Relaxed point defects in CaTiO3 (Pnma)

Each is one defect in a periodic cell, named by the atoms that it adds and removes. Nearby atoms may have rearranged, and its site needn't be the most stable one. Unless it was free, the lattice is the bulk crystal's, which may come from another functional.

V in place of one Ti atom (Ca16O48Ti15V, charge -2, atomic moments summing to 2.7 μB), loosely relaxed in r2SCAN:
80
Lattice="0 0 10.7234 -5.4512 -7.6238 5.3617 5.4512 -7.6238 5.3617" pbc="T T T"
Ca -0.244 -1.889 2.685
O 1.13 -3.485 3.791
O -1.589 -3.489 4.257
O -0.119 -5.716 4.927
Ca -2.508 -5.738 5.407
Ca 3.003 -5.747 5.406
Ti 0.001 -3.812 5.363
Ti 0.001 -0.001 5.36
O 0.114 -1.911 5.806
O -3.833 -7.337 6.517
O 1.576 -7.301 6.468
O 1.594 -4.141 6.461
O -1.123 -7.303 6.926
O -1.129 -4.137 6.93
O 4.286 -7.334 6.957
O -2.602 -9.542 7.625
O 2.816 -9.539 7.627
Ti -2.741 -7.619 8.018
Ti 2.758 -7.618 8.034
Ca 0.259 -5.731 8.014
Ti -2.724 -3.813 8.041
Ti 2.727 -3.813 8.042
Ca -0.236 -9.513 8.107
Ca -0.233 -1.887 8.134
O -2.841 -5.714 8.468
O 2.634 -5.714 8.469
O 1.132 -11.13 9.141
O 1.137 -3.517 9.139
O -4.311 -7.951 9.169
O 1.133 -7.929 9.154
O -1.596 -11.13 9.606
O -1.586 -7.936 9.613
O 3.865 -7.947 9.621
O -1.604 -3.518 9.606
O -0.085 -13.312 10.341
O -0.104 -5.722 10.31
Ti 0.003 -11.462 10.712
Ca -2.954 -9.524 10.667
Ca 2.46 -9.522 10.673
Ti 0.002 -7.625 10.722
Ti 0 -3.787 10.732
V 0.002 -0.001 10.722
Ca -2.458 -5.728 10.772
Ca 2.956 -5.725 10.777
O 0.106 -9.527 11.136
O 0.088 -1.937 11.105
O 1.606 -11.732 11.839
O -3.864 -7.303 11.824
O 1.588 -7.313 11.832
O 1.598 -4.12 11.839
O -1.135 -11.732 12.306
O -1.13 -7.32 12.29
O 4.313 -7.298 12.275
O -1.13 -4.12 12.303
O -2.632 -9.536 12.976
O 2.842 -9.535 12.977
Ca 0.235 -13.363 13.312
Ca 0.238 -5.737 13.339
Ca -0.257 -9.518 13.431
Ti -2.756 -7.632 13.41
Ti 2.744 -7.63 13.427
Ti -2.724 -3.813 13.403
Ti 2.727 -3.813 13.403
O -2.815 -5.711 13.818
O 2.603 -5.707 13.819
O 1.131 -11.112 14.515
O -4.283 -7.915 14.488
O 1.125 -7.947 14.518
O 3.836 -7.913 14.929
O -1.592 -11.108 14.983
O -1.574 -7.949 14.976
O -0.112 -13.339 15.639
Ca -3.001 -9.503 16.039
Ca 2.51 -9.511 16.038
Ti 0.001 -11.439 16.082
Ti 0.001 -7.625 16.083
O 0.12 -9.534 16.518
O 1.59 -11.76 17.187
O -1.128 -11.764 17.654
Ca 0.246 -13.36 18.76

V in place of one Ti atom (Ca16O48Ti15V, atomic moments summing to 0.9 μB), loosely relaxed in r2SCAN:
80
Lattice="0 0 10.7234 -5.4512 -7.6238 5.3617 5.4512 -7.6238 5.3617" pbc="T T T"
Ti -2.725 -3.814 2.681
Ca -0.229 -1.903 2.701
O 1.144 -3.5 3.801
O -1.579 -3.505 4.238
O -0.108 -5.72 4.948
V -5.437 -7.618 5.37
Ca -2.502 -5.723 5.412
Ca 2.973 -5.731 5.419
Ti 0 -3.811 5.361
Ti 0.002 -0.002 5.358
O 0.105 -1.907 5.783
O -3.936 -7.341 6.441
O 1.571 -7.315 6.491
O 1.585 -4.121 6.478
O -1.169 -7.313 6.909
O 4.297 -7.334 6.922
O -1.146 -4.124 6.921
O -2.632 -9.527 7.616
O 2.816 -9.536 7.634
Ti -2.724 -11.434 8.041
Ti 2.737 -7.624 8.034
Ca 0.237 -5.72 7.994
Ti -2.726 -3.811 8.04
Ti 2.726 -3.814 8.044
Ca -0.22 -9.535 8.085
Ti -2.711 -7.634 8.074
Ca -0.218 -1.901 8.107
O -2.848 -5.73 8.433
O 2.638 -5.72 8.448
O 1.144 -11.136 9.159
O -4.314 -7.938 9.151
O 1.147 -7.93 9.169
O 1.145 -3.528 9.157
O -1.578 -11.122 9.594
O -1.592 -7.935 9.589
O 3.869 -7.934 9.604
O -1.586 -3.525 9.6
O -0.102 -13.331 10.33
O -0.105 -5.727 10.308
Ti 0.002 -11.446 10.717
Ca -2.959 -9.54 10.688
Ca 2.499 -9.536 10.679
Ti 0.013 -7.617 10.735
Ti -0.002 -3.8 10.73
Ca -2.492 -5.713 10.767
Ca 2.962 -5.709 10.763
O 0.106 -9.526 11.13
O 0.094 -1.919 11.105
O 1.583 -11.73 11.841
O -3.865 -7.316 11.836
O 1.577 -4.123 11.847
O 1.592 -7.316 11.856
O -1.145 -11.722 12.286
O -1.14 -7.322 12.275
O 4.312 -7.312 12.287
O -1.143 -4.118 12.282
O -2.634 -9.53 12.999
O 2.843 -9.523 13.008
Ca 0.216 -13.348 13.342
Ca -0.234 -9.53 13.449
Ti -2.742 -7.628 13.411
Ti 2.737 -7.615 13.4
Ca 0.225 -5.714 13.363
O -2.812 -5.715 13.809
O 2.629 -5.719 13.825
O 1.145 -11.128 14.523
O -4.297 -7.914 14.515
O 1.166 -7.935 14.535
O -1.583 -11.129 14.966
O -1.573 -7.934 14.955
O 3.928 -7.909 14.991
O -0.103 -13.345 15.664
Ca -2.969 -9.523 16.026
Ca 2.51 -9.523 16.035
Ti 0.004 -11.437 16.084
Ti 0.001 -7.626 16.082
O 0.11 -9.531 16.499
O 1.581 -11.746 17.206
O -1.143 -11.748 17.644
Ca 0.23 -13.348 18.742

V in place of one Ti atom (Ca40O120Ti39V, charge +1), relaxed in r2SCAN:
200
Lattice="5.4512 7.6238 -10.7234 5.4512 -7.6238 -10.7234 -10.9023 7.6238 -5.3617" pbc="T T T"
O 2.815 5.726 -24.54
Ca -0.225 5.717 -24.092
O 1.142 4.118 -23.001
O 1.135 7.324 -23.02
O 3.872 4.122 -22.574
O -1.572 7.321 -22.595
O 5.349 1.906 -21.853
Ca 2.493 5.708 -21.48
Ca 8.406 1.906 -21.399
Ti -0.004 3.814 -21.446
Ti 5.454 3.811 -21.445
Ti 0 7.626 -21.445
Ca -2.501 9.536 -21.408
O 0.092 5.721 -21.039
O 7.044 0.301 -20.33
O 1.577 3.513 -20.322
O 7.031 3.509 -20.324
O 1.581 7.923 -20.331
O 9.795 0.278 -19.955
O -1.15 3.507 -19.885
O 4.303 3.511 -19.892
O -1.154 7.927 -19.895
O -2.635 5.717 -19.16
O 2.826 5.719 -19.167
Ti 2.726 0.001 -18.765
Ca 0.235 1.912 -18.81
Ca 5.673 1.916 -18.812
Ti -2.725 3.811 -18.764
Ti 2.725 3.813 -18.763
Ti -2.73 7.628 -18.765
Ca 0.226 9.532 -18.812
Ti -2.724 11.436 -18.762
Ti 8.138 -0.018 -18.748
Ca -0.228 5.718 -18.717
O 2.628 1.906 -18.359
O 8.098 1.895 -18.38
O -2.832 9.532 -18.351
O -2.832 1.903 -18.346
O 6.603 -0.308 -17.656
O 1.141 -0.301 -17.641
O -4.314 4.094 -17.636
O 1.145 4.116 -17.64
O 6.602 4.104 -17.644
O -4.311 7.318 -17.64
O 1.145 7.323 -17.642
O -4.31 11.752 -17.635
O 3.87 -0.305 -17.204
O -1.581 4.116 -17.205
O 3.874 4.114 -17.207
O -1.579 7.324 -17.209
O -0.095 1.907 -16.487
O 5.353 1.901 -16.491
O -0.098 9.529 -16.487
Ca 2.498 -1.911 -16.129
Ca 7.956 -1.906 -16.12
V -5.447 0.012 -16.074
Ti 0.001 0 -16.085
Ti 5.436 0 -16.069
Ti -5.448 3.833 -16.068
Ti -0.004 3.814 -16.085
Ti 5.447 3.811 -16.078
Ca -2.942 5.721 -16.133
Ca 2.498 5.715 -16.13
Ti -0.007 7.623 -16.092
Ca -2.494 1.902 -16.031
Ca 2.947 1.909 -16.039
Ca -2.497 9.542 -16.031
O 5.556 -1.903 -15.68
O -5.35 5.705 -15.674
O 0.098 5.722 -15.676
O 5.552 5.716 -15.679
O -5.367 13.4 -15.706
O 7.033 -4.115 -14.96
O -3.931 0.286 -15.003
O 1.575 0.303 -14.954
O 7.03 0.306 -14.964
O -3.877 3.491 -14.964
O 1.582 3.518 -14.957
O 7.031 3.506 -14.956
O -3.873 7.928 -14.966
O 1.59 7.926 -14.955
O -3.881 11.161 -14.965
O -1.17 0.31 -14.535
O 4.306 0.302 -14.526
O -1.149 3.509 -14.525
O 4.304 3.504 -14.527
O -1.146 7.929 -14.527
O -1.149 11.135 -14.525
O 2.833 -1.909 -13.8
O -2.632 5.717 -13.812
O 2.839 5.723 -13.797
Ca 0.227 1.907 -13.453
Ca 5.678 1.907 -13.454
Ti 2.728 -3.817 -13.409
Ca -0.222 -1.915 -13.359
Ca 5.228 -1.915 -13.359
Ti -2.709 -0.008 -13.368
Ti 2.721 -0.001 -13.396
Ca -5.232 1.899 -13.444
Ti -2.726 3.814 -13.402
Ti 2.726 3.812 -13.404
Ca -0.226 5.72 -13.354
Ca 5.23 5.732 -13.351
Ti -2.724 7.626 -13.407
Ti 2.721 7.629 -13.422
Ca -5.229 9.539 -13.447
Ca 0.225 9.534 -13.45
Ti -2.728 11.442 -13.398
Ca -5.679 5.721 -13.345
O -2.843 1.897 -13.011
O 2.63 1.905 -12.993
O -2.833 9.534 -13.005
O 1.151 -3.51 -12.279
O 1.142 -0.307 -12.28
O -4.307 4.116 -12.28
O 1.147 4.115 -12.281
O -4.306 7.324 -12.279
O 1.166 7.316 -12.272
O -1.595 -0.304 -11.853
O -7.031 4.118 -11.85
O -1.575 7.321 -11.851
O 3.882 -3.539 -11.841
O 3.871 -0.306 -11.839
O -1.584 4.104 -11.848
O 3.875 4.125 -11.842
O -7.03 7.317 -11.844
O 3.925 7.336 -11.821
O -7.034 11.741 -11.846
O 5.364 -5.785 -11.109
O -5.554 1.908 -11.124
O -0.099 1.902 -11.132
O 5.351 1.916 -11.128
O -5.557 9.529 -11.126
Ca 2.497 -1.92 -10.776
Ca -2.949 5.716 -10.767
Ca 2.501 5.728 -10.776
Ti 0.014 0.004 -10.707
Ti 5.45 0.004 -10.723
Ca -2.495 1.913 -10.674
Ca 2.947 1.907 -10.673
Ti -5.449 3.814 -10.724
Ti 0.006 3.812 -10.72
Ti 5.447 3.803 -10.733
Ti -5.44 7.627 -10.728
Ti -0.001 7.624 -10.723
Ca -7.956 9.529 -10.681
Ca -2.499 9.535 -10.677
O 0.098 -1.903 -10.318
O -5.354 5.722 -10.316
O 0.096 5.717 -10.319
O 1.58 0.302 -9.6
O -3.874 3.511 -9.6
O 1.58 3.507 -9.599
O -3.871 7.931 -9.6
O 4.307 -4.136 -9.174
O -1.145 0.303 -9.166
O 4.31 0.304 -9.164
O -6.602 3.519 -9.163
O -1.146 3.51 -9.166
O 4.313 3.528 -9.168
O -6.603 7.929 -9.153
O -1.14 7.926 -9.164
O 2.833 -1.908 -8.456
O 2.833 5.722 -8.462
O -8.096 5.727 -8.428
O -2.629 5.719 -8.447
Ca 0.227 1.908 -8.089
Ti 2.722 -3.811 -8.042
Ca -0.228 -1.909 -7.993
Ti -2.726 0 -8.041
Ti 2.731 -0.004 -8.037
Ti -2.727 3.812 -8.041
Ti 2.724 3.812 -8.04
Ca -5.676 5.713 -7.994
Ca -0.24 5.71 -7.996
Ti -8.153 7.637 -8.049
O -2.826 1.905 -7.64
O 2.633 1.907 -7.643
O 1.153 -0.305 -6.915
O -4.305 4.115 -6.915
O 1.149 4.12 -6.921
O -9.789 7.343 -6.865
O -1.579 -0.299 -6.48
O -7.033 4.116 -6.481
O -1.578 4.113 -6.484
O -7.042 7.324 -6.477
O -0.092 1.905 -5.767
Ca 2.499 -1.911 -5.397
Ti 0.001 -0.002 -5.361
Ti -5.455 3.814 -5.362
Ti 0.003 3.81 -5.361
Ca -8.411 5.721 -5.409
Ca -2.495 1.912 -5.323
O -5.349 5.72 -4.953
O 1.573 0.303 -4.217
O -3.872 3.506 -4.233
O -1.14 0.303 -3.796
O -1.142 3.507 -3.805
Ca 0.225 1.904 -2.718
O -2.818 1.9 -2.27

Sr in place of one Ti atom (Ca16O48SrTi15, charge -2), loosely relaxed in r2SCAN:
80
Lattice="0 0 10.7234 -5.4512 -7.6238 5.3617 5.4512 -7.6238 5.3617" pbc="T T T"
Ca -0.276 -1.913 2.863
O 1.136 -3.523 3.791
O -1.577 -3.517 4.249
O -0.069 -5.713 4.944
Ca 2.932 -5.686 5.416
Ca -2.404 -5.643 5.378
Ti 0.031 -3.82 5.356
Ti 0 -0.002 5.362
O 0.123 -1.914 5.737
O 1.615 -7.345 6.441
O 1.575 -4.11 6.485
O -3.599 -7.124 6.551
O -1.132 -4.116 6.914
O -1.033 -7.337 6.975
O 4.242 -7.104 7.214
O -2.63 -9.525 7.608
O 2.874 -9.526 7.614
Ti -2.702 -7.608 8.035
Ti 2.723 -7.597 8.045
Ca 0.207 -5.713 8.044
Ti -2.727 -3.813 8.04
Ti 2.723 -3.813 8.045
Ca -0.32 -1.966 8.022
Ca -0.265 -9.501 8.112
O -2.752 -5.678 8.542
O 2.496 -5.678 8.514
O -4.327 -7.902 9.135
O 1.182 -11.044 9.152
O 1.117 -7.94 9.163
O 1.147 -3.445 9.167
O -1.633 -11 9.59
O -1.572 -7.926 9.625
O -1.561 -3.455 9.598
O 3.826 -7.946 9.685
O -0.261 -13.107 10.027
O -0.085 -5.734 10.315
Ca 2.426 -9.535 10.637
Ti -0.026 -11.446 10.691
Ca -2.95 -9.471 10.679
Ti 0 -7.627 10.722
Sr -0.002 -0.005 10.723
Ca 2.948 -5.782 10.767
Ca -2.424 -5.713 10.807
Ti 0.025 -3.806 10.755
O 0.088 -9.519 11.129
O 0.267 -2.147 11.424
O 1.561 -11.801 11.847
O -3.825 -7.303 11.753
O 1.573 -7.327 11.819
O 1.635 -4.255 11.859
O -1.147 -11.799 12.28
O 4.325 -7.351 12.304
O -1.117 -7.311 12.28
O -1.18 -4.207 12.292
O -2.499 -9.57 12.932
O 2.751 -9.579 12.899
Ca 0.265 -5.752 13.333
Ca 0.319 -13.281 13.423
Ca -0.208 -9.54 13.4
Ti -2.724 -7.655 13.399
Ti 2.698 -7.642 13.411
Ti -2.726 -3.814 13.402
Ti 2.726 -3.816 13.403
O -2.872 -5.723 13.827
O 2.633 -5.732 13.845
O -4.25 -8.13 14.224
O 1.132 -11.138 14.531
O 1.035 -7.919 14.471
O 3.605 -8.142 14.885
O -1.577 -11.139 14.962
O -1.616 -7.907 15
O -0.125 -13.337 15.704
Ca -2.93 -9.56 16.037
Ti -0.033 -11.435 16.091
Ca 2.401 -9.611 16.064
Ti -0.001 -7.626 16.085
O 0.067 -9.54 16.5
O 1.577 -11.734 17.196
O -1.133 -11.733 17.656
Ca 0.275 -13.347 18.585

Sr in place of one Ti atom (Ca16O48SrTi15, atomic moments summing to 1.7 μB), relaxed in r2SCAN:
80
Lattice="0 0 10.7234 -5.4512 -7.6238 5.3617 5.4512 -7.6238 5.3617" pbc="T T T"
Sr -0.079 -0.182 0.174
Ca -0.228 -1.992 2.965
O 1.178 -3.557 3.816
O -1.571 -3.55 4.209
O -0.096 -5.721 4.952
Ca -2.462 -5.679 5.363
Ca 2.925 -5.744 5.363
Ti 0.031 -3.849 5.382
O 0.108 -1.933 5.682
O 1.557 -7.403 6.442
O 1.595 -4.134 6.459
O -3.695 -7.056 6.627
O -1.089 -7.337 6.942
O -1.109 -4.096 6.924
O 4.071 -6.829 7.198
O 3.007 -9.509 7.487
O -2.604 -9.512 7.644
Ti -2.696 -7.591 8.027
Ca 0.228 -5.757 7.971
Ti -2.716 -3.807 8.034
Ca -0.258 -1.948 7.971
Ti -2.694 -11.415 8.103
Ca -0.27 -9.51 8.081
Ti 2.638 -7.752 8.068
O 2.607 -5.744 8.436
O -2.697 -5.632 8.565
O 1.2 -11.027 9.138
O 1.119 -7.955 9.132
O -4.323 -7.894 9.144
O 1.168 -3.562 9.122
O -1.579 -11.045 9.583
O 3.822 -7.99 9.623
O -1.575 -7.921 9.632
O -1.509 -3.313 9.61
O -0.155 -13.194 10.155
O -0.108 -5.731 10.255
Ti -0.046 -3.909 10.639
Ti 0.017 -11.478 10.679
Ca 2.469 -9.573 10.681
Ca -2.955 -9.483 10.651
Ti 5.446 -7.623 10.698
Ti -0.037 -7.67 10.771
Ca -2.497 -5.78 10.831
Ca 2.965 -5.763 10.754
O 0.125 -9.511 11.131
O 0.529 -2.311 11.538
O -3.882 -7.353 11.798
O 1.555 -7.275 11.795
O 1.616 -11.744 11.853
O 1.574 -4.173 11.853
O -1.205 -4.249 12.23
O -1.111 -11.713 12.266
O 4.306 -7.362 12.271
O -1.147 -7.313 12.274
O -2.556 -9.56 12.933
O 2.784 -9.536 12.944
Ti -2.692 -11.399 13.346
Ca 0.236 -5.749 13.349
Ca 0.345 -13.228 13.411
Ca -0.219 -9.551 13.407
Ti -2.778 -7.66 13.432
Ti 2.695 -7.645 13.378
Ti -2.712 -3.862 13.375
O 2.634 -5.689 13.748
O -2.902 -5.721 13.791
O -4.275 -8.115 14.349
O 1.01 -7.9 14.445
O 1.158 -11.134 14.524
O -1.564 -11.182 14.913
O 3.546 -7.946 14.943
O -1.642 -7.889 14.977
O -0.124 -13.353 15.687
Ca -2.797 -9.593 16.049
Ca 2.323 -9.563 15.977
Ti -0.03 -11.456 16.094
Ti -0.018 -7.625 16.056
O -0.007 -9.549 16.45
O 1.551 -11.717 17.192
O -1.164 -11.737 17.619
Ca 0.205 -13.371 18.656

Sr in place of one Ti atom (Ca16O48SrTi15, charge +2), loosely relaxed in r2SCAN:
80
Lattice="0 0 10.7234 -5.4512 -7.6238 5.3617 5.4512 -7.6238 5.3617" pbc="T T T"
Ca -0.125 -2.082 2.814
O 1.257 -3.614 3.889
O -1.489 -3.541 4.238
O 0.016 -5.744 5.052
Ca 2.496 -5.711 5.242
Ti -0.002 -0.033 5.33
Ca -2.333 -5.763 5.429
Ti -0.003 -3.794 5.401
O 0.125 -1.931 5.779
O 1.627 -7.462 6.468
O -3.598 -7.33 6.539
O 1.621 -4.081 6.54
O -1.133 -4.145 6.93
O -1.031 -7.384 6.998
O 3.82 -6.415 7.299
O 3.034 -9.549 7.524
O -2.603 -9.628 7.767
Ca 0.224 -5.712 8.001
Ti 2.686 -11.468 8.072
Ca -0.25 -9.555 8.106
Ti 2.608 -7.851 8.05
Ti -2.683 -7.601 8.086
Ti -2.668 -3.822 8.08
Ca -0.257 -1.875 8.136
O 2.918 -5.774 8.281
O -2.737 -5.745 8.555
O -4.313 -7.944 9.145
O 1.168 -7.942 9.134
O 1.264 -11.016 9.224
O 1.21 -3.612 9.156
O 3.917 -7.97 9.524
O -1.465 -11.447 9.631
O -1.521 -8.05 9.641
O -1.553 -3.492 9.583
O -0.768 -12.743 9.848
O -0.089 -5.749 10.273
Ca -2.976 -9.52 10.664
Ca 2.582 -9.486 10.688
Ti -0.036 -7.556 10.771
Ca 2.949 -5.791 10.757
Ca -2.467 -5.701 10.832
Ti -0.039 -3.774 10.78
Sr -0.185 -14.951 10.891
Ti 0.138 -11.304 10.942
O 0.187 -9.519 11.166
O 0.148 -2.018 11.238
O 1.592 -11.992 11.846
O 1.588 -7.377 11.765
O -3.834 -7.335 11.798
O 1.598 -4.179 11.813
O 4.283 -7.428 12.231
O -1.123 -7.313 12.286
O -1.128 -4.206 12.278
O -1.001 -11.578 12.383
O 2.721 -9.641 12.941
O -2.585 -9.501 12.975
Ti 2.667 -3.886 13.265
Ti -2.73 -11.281 13.389
Ti 2.685 -7.668 13.386
Ti -2.791 -7.602 13.427
Ca 0.182 -5.775 13.414
Ca -0.225 -9.478 13.483
Ca 0.36 -13.197 13.585
O 2.567 -5.782 13.691
O -2.837 -5.7 13.842
O -4.3 -7.895 14.402
O 1.085 -7.914 14.515
O 1.15 -11.179 14.555
O 3.689 -8.092 14.844
O -1.591 -11.13 15.003
O -1.586 -7.899 14.994
O -0.109 -13.36 15.786
Ca 2.422 -9.601 15.994
Ti -0.063 -11.416 16.093
Ca -3.002 -9.447 16.107
Ti -0.026 -7.683 16.109
O 0.078 -9.566 16.509
O 1.583 -11.718 17.257
O -1.144 -11.76 17.663
Ca 0.242 -13.406 18.497

Sr in place of one Ti atom (Ca16O48SrTi15, charge -1, atomic moments summing to 0.9 μB), loosely relaxed in r2SCAN:
80
Lattice="0 0 10.7234 -5.4512 -7.6238 5.3617 5.4512 -7.6238 5.3617" pbc="T T T"
Ca -0.291 -1.921 2.967
O 1.162 -3.511 3.8
O -1.582 -3.528 4.23
O -0.109 -5.707 4.922
Ca 2.98 -5.77 5.404
Ca -2.454 -5.654 5.358
Ti 0.03 -3.84 5.385
O 0.114 -1.914 5.673
O 1.553 -7.357 6.447
O 1.577 -4.136 6.463
O -3.672 -7.062 6.613
O -1.082 -7.319 6.943
O -1.112 -4.082 6.925
O 4.193 -7.079 7.159
O 2.875 -9.518 7.586
O -2.563 -9.5 7.654
Ca -0.27 -1.953 7.937
Ti -2.69 -7.603 8.027
Ca 0.206 -5.753 8.006
Ti -2.697 -11.42 8.138
Ca -0.217 -9.492 8.08
Ti 2.73 -7.608 8.068
O 2.468 -5.681 8.521
O -2.696 -5.617 8.563
O -4.327 -7.884 9.127
O 1.163 -11.055 9.171
O 1.102 -7.939 9.173
O 1.13 -3.43 9.16
O -1.588 -11.039 9.61
O -1.579 -7.894 9.64
O -1.529 -3.294 9.627
O 3.808 -7.931 9.66
O -0.16 -13.199 10.174
O -0.105 -5.693 10.294
Ca 2.449 -9.541 10.637
Ti -0.02 -3.865 10.615
Ti 0.021 -11.475 10.678
Ca -2.937 -9.474 10.683
Ti -0.008 -7.671 10.738
Ti -5.424 -7.595 10.713
Ca 2.966 -5.768 10.764
Ca -2.455 -5.747 10.834
Sr 0.011 -0.223 10.776
O 0.103 -9.513 11.161
O 0.54 -2.3 11.593
O -3.851 -7.326 11.73
O 1.549 -7.255 11.823
O 1.599 -11.745 11.869
O 1.596 -4.152 11.859
O -1.146 -11.78 12.289
O -1.146 -7.299 12.27
O 4.313 -7.33 12.285
O -1.206 -4.196 12.261
O 2.792 -9.517 12.918
O -2.556 -9.563 12.953
Ca 0.237 -5.746 13.324
Ca 0.32 -13.297 13.379
Ti -2.695 -11.476 13.377
Ti 2.707 -11.427 13.413
Ca -0.244 -9.556 13.422
Ti -2.736 -7.665 13.415
Ti 2.701 -7.65 13.381
Ti -2.691 -3.828 13.376
O -2.873 -5.712 13.79
O 2.628 -5.67 13.781
O -4.335 -8.014 14.173
O 0.994 -7.901 14.449
O 1.158 -11.11 14.529
O -1.567 -11.191 14.932
O -1.674 -7.896 14.998
O 3.521 -7.936 14.966
O -0.12 -13.339 15.671
Ca 2.327 -9.545 16.041
Ti -0.019 -11.458 16.113
Ca -2.76 -9.633 16.082
Ti -0.007 -7.6 16.06
O -0.008 -9.538 16.451
O 1.549 -11.723 17.195
O -1.154 -11.733 17.629
Ca 0.252 -13.371 18.679

Sr in place of one Ti atom (Ca16O48SrTi15, charge +1, atomic moments summing to 0.9 μB), loosely relaxed in r2SCAN:
80
Lattice="0 0 10.7234 -5.4512 -7.6238 5.3617 5.4512 -7.6238 5.3617" pbc="T T T"
Ca -0.182 -1.888 2.743
O 1.222 -3.517 3.842
O -1.523 -3.549 4.25
O 0.054 -5.708 5.002
Ti 0.021 -7.643 5.387
Ca 2.644 -5.706 5.351
Ti 0.025 -3.785 5.352
Ca -2.283 -5.737 5.485
O 0.128 -1.902 5.757
O -3.55 -7.391 6.509
O 1.628 -7.397 6.488
O 1.583 -4.055 6.53
O -1.146 -4.129 6.918
O -1.006 -7.356 6.99
O 4.263 -7.107 7.03
O 2.902 -9.525 7.68
O -2.553 -9.607 7.761
Ti 2.8 -7.574 7.999
Ca 0.227 -5.702 8.043
Ti -2.725 -3.824 8.049
Ca -0.335 -1.998 8.043
Ti 2.704 -11.382 8.084
Ca -0.163 -9.481 8.066
Ti -2.674 -7.612 8.081
Ti 2.684 -3.843 8.097
O -2.759 -5.743 8.499
O 2.574 -5.681 8.501
O -4.279 -7.918 9.17
O 1.171 -7.92 9.181
O 1.115 -3.532 9.171
O 1.217 -10.992 9.265
O -1.473 -11.411 9.592
O 3.928 -7.874 9.603
O -1.623 -3.506 9.584
O -1.522 -8.027 9.655
O -0.76 -12.699 9.775
O -0.131 -5.725 10.313
Sr 0.103 -14.881 10.491
Ca 2.552 -9.42 10.598
Ca -2.966 -9.507 10.684
Ti -5.427 -7.643 10.732
Ti 0.046 -7.543 10.664
Ti -0.046 -3.725 10.744
Ca 2.961 -5.771 10.781
Ca -2.472 -5.659 10.765
Ti 0.128 -11.285 10.915
O 0.142 -9.515 11.232
O 0.111 -1.993 11.213
O 1.526 -12.04 11.841
O -3.806 -7.268 11.811
O 1.584 -7.337 11.799
O 1.569 -4.163 11.828
O -1.132 -11.67 12.323
O 4.323 -7.38 12.269
O -1.117 -7.283 12.311
O -1.193 -4.189 12.306
O 2.706 -9.641 12.874
O -2.608 -9.496 13.011
Ti 2.665 -3.852 13.267
Ti 2.695 -7.663 13.402
Ti -2.641 -7.495 13.369
Ca 0.252 -5.735 13.354
Ca 0.248 -13.324 13.505
Ca -0.243 -9.479 13.521
O 2.578 -5.755 13.742
O -3.051 -5.749 13.989
O -4.073 -8.398 14.259
O 1.118 -11.179 14.506
O 1.117 -7.919 14.512
O 3.736 -8.141 14.806
O -1.586 -11.109 14.979
O -1.542 -7.84 14.998
O -0.072 -13.322 15.783
Ti -0.029 -11.396 16.045
Ca -2.946 -9.486 16.087
Ca 2.504 -9.54 16.087
O 0.113 -9.537 16.473
O 1.575 -11.684 17.259
O -1.18 -11.718 17.603
Ca 0.244 -13.285 18.387
